Relaxed structures: In0.6875Al0.3125As0.375P0.625/InAs0.4375P0.5625 on InP(001)

Each layer is strained to the substrate's lattice, and an alloy is one quasirandom cell.

A superlattice of the two layers (Al6As18In42P30), relaxed in r2SCAN:
96
Lattice="8.3226 0 0 0 8.3226 0 0 0 35.4642" pbc="T T T"
Al 4.166 -0.001 0.612
In 0.002 8.279 0.614
In 4.175 4.159 0.748
In 8.313 4.206 0.72
As 2.181 8.321 2.051
As 6.149 8.312 2.065
P 2.061 4.163 2.189
P 6.266 4.172 2.22
In 2.035 2.078 3.641
In 6.295 2.075 3.648
In 2.078 6.244 3.639
In 6.25 6.249 3.68
As 4.162 2.091 5.145
P 4.143 6.237 5.094
P 0.006 1.973 5.199
P 0.025 6.348 5.152
Al 0.019 8.298 6.54
In 0.022 4.18 6.554
In 4.139 4.232 6.619
In 4.14 8.258 6.603
P 6.362 8.206 7.894
P 6.253 4.275 8.012
P 1.959 8.308 7.984
P 2.07 4.174 8.1
In 6.243 2.048 9.275
Al 2.069 2.053 9.264
Al 2.021 6.268 9.306
Al 6.303 6.271 9.296
P 0.001 6.233 10.581
As 4.161 6.346 10.616
As 4.052 1.981 10.719
As 0.103 2.098 10.686
In 0.015 8.255 12.114
Al 4.141 8.295 12.128
In 0.019 4.239 12.165
In 4.139 4.193 12.163
As 6.147 8.305 13.55
P 6.245 4.183 13.603
As 2.173 8.284 13.592
P 2.075 4.196 13.659
In 2.046 2.104 15.099
In 6.273 2.116 15.076
In 6.23 6.209 15.133
In 2.092 6.216 15.186
As 4.168 2.102 16.62
P 8.312 2.092 16.598
P 4.177 6.218 16.635
P 8.306 6.231 16.615
In 8.28 0.003 18.071
In -0.001 4.159 18.112
In 4.201 8.278 18.102
In 4.162 4.203 18.165
P 2.069 4.176 19.617
P 6.254 4.173 19.604
As 2.074 8.31 19.608
P 6.247 8.31 19.598
In 6.211 2.079 21.048
In 2.117 2.12 21.111
In 6.252 6.242 21.09
In 2.07 6.205 21.155
P 4.187 2.086 22.587
As 8.302 2.084 22.609
P 4.184 6.237 22.582
P 8.299 6.237 22.602
In 4.21 4.163 24.063
In 8.273 4.208 24.122
In 4.203 8.321 24.056
In 8.279 8.273 24.116
As 2.097 4.178 25.607
P 6.223 4.177 25.609
As 2.096 8.305 25.609
P 6.224 8.307 25.611
In 6.242 2.087 27.058
In 6.199 6.235 27.107
In 2.077 2.081 27.151
In 2.127 6.241 27.199
As 4.19 2.089 28.665
As 8.292 2.097 28.683
P 4.192 6.233 28.663
As 8.296 6.227 28.68
In 4.174 4.208 30.195
In 4.213 8.276 30.16
In 8.269 8.321 30.228
In 8.313 4.164 30.287
P 2.123 4.177 31.706
P 6.202 4.176 31.727
As 2.106 8.31 31.695
P 6.214 8.306 31.72
In 2.166 2.119 33.2
In 6.159 2.078 33.168
In 2.12 6.207 33.242
In 6.204 6.243 33.216
As 8.315 2.114 34.629
P 8.317 6.208 34.632
P 4.174 2.012 34.773
P 4.17 6.31 34.777
